Relaxed structures: Sb2InP3

Films of Sb2InP3 with (11-20) faces were cut to different thicknesses. Each has the bulk's composition, and bare surfaces. Indices refer to the conventional cell of the ordered crystal (P-6m2). The in-plane lattice was held at the bulk's, and all atoms relaxed.

The (11-20) surface of Sb2InP3 (P-6m2), 4.7 Å film, relaxed in PBE (GPAW):
12
Lattice="8.6646 0 0 0 8.0473 0 0 0 15.328" pbc="T T F"
P 4.332 1.446 6.207
Sb 1.574 1.205 6.555
Sb 7.091 1.205 6.555
P 1.739 6.646 6.607
P 6.926 6.646 6.607
In 4.332 6.992 7.025
In 4.332 2.969 8.303
P 1.739 2.623 8.721
P 6.926 2.623 8.721
Sb 1.574 5.229 8.773
Sb 7.091 5.229 8.773
P 4.332 5.47 9.121

The (11-20) surface of Sb2InP3 (P-6m2), 7.0 Å film, relaxed in PBE (GPAW):
18
Lattice="8.6646 0 0 0 8.0473 0 0 0 17.656" pbc="T T F"
Sb 1.591 1.191 6.539
Sb 7.074 1.191 6.539
P 4.332 1.62 6.485
P 1.734 6.727 6.539
P 6.93 6.727 6.539
In 4.332 7.006 6.818
P 1.139 2.277 8.828
P 7.525 2.277 8.828
In 4.332 2.598 8.828
P 4.332 5.219 8.828
Sb 1.589 5.566 8.828
Sb 7.076 5.566 8.828
In 4.332 7.006 10.838
Sb 1.591 1.191 11.117
Sb 7.074 1.191 11.117
P 1.734 6.727 11.117
P 6.93 6.727 11.117
P 4.332 1.62 11.171

The (11-20) surface of Sb2InP3 (P-6m2), 9.3 Å film, relaxed in PBE (GPAW):
24
Lattice="8.6646 0 0 0 8.0473 0 0 0 19.9839" pbc="T T F"
P 1.789 6.962 6.456
P 6.875 6.962 6.456
In 4.332 7.228 6.746
P 4.332 1.92 6.762
Sb 1.64 1.358 7.158
Sb 7.025 1.358 7.158
Sb 1.575 5.055 8.18
Sb 7.089 5.055 8.18
P 4.332 5.21 8.753
In 4.332 2.661 9.185
P 1.145 2.258 9.587
P 7.52 2.258 9.587
P 1.145 6.281 10.397
P 7.52 6.281 10.397
In 4.332 6.684 10.798
P 4.332 1.186 11.231
Sb 1.575 1.031 11.804
Sb 7.089 1.031 11.804
Sb 1.64 5.382 12.826
Sb 7.025 5.382 12.826
In 4.332 3.204 13.238
P 4.332 5.943 13.222
P 1.789 2.938 13.528
P 6.875 2.938 13.528
